Relaxed surfaces of Nb4NC3 (Pm-3m)

Miller indices refer to the conventional cell with roughly a = 4.5 Å. A slab's termination, or an adsorbate's site, needn't be the most stable one. Unless it was free, the lattice is the bulk crystal's, which may come from another functional.

A (100) slab (9 C, 3 N and 12 Nb atoms), relaxed in r2SCAN with the first 8 atoms held:
24
Lattice="4.4637 0 0 0 4.4637 0 0 0 25.9394" pbc="T T F"
Nb 0 0 11.854
C 2.232 0 11.854
C 0 2.232 11.854
Nb 2.232 2.232 11.854
N 0 0 14.086
Nb 2.232 0 14.086
Nb 0 2.232 14.086
C 2.232 2.232 14.086
C 2.232 0 7.325
C 0 2.232 7.325
Nb 2.232 2.232 7.517
Nb 0 0 7.555
N 0 0 9.621
C 2.232 2.232 9.592
Nb 2.232 0 9.658
Nb 0 2.232 9.658
Nb 0 0 16.28
C 2.232 0 16.344
C 0 2.232 16.344
Nb 2.232 2.232 16.266
Nb 2.232 0 18.399
Nb 0 2.232 18.399
N 0 0 18.524
C 2.232 2.232 18.678
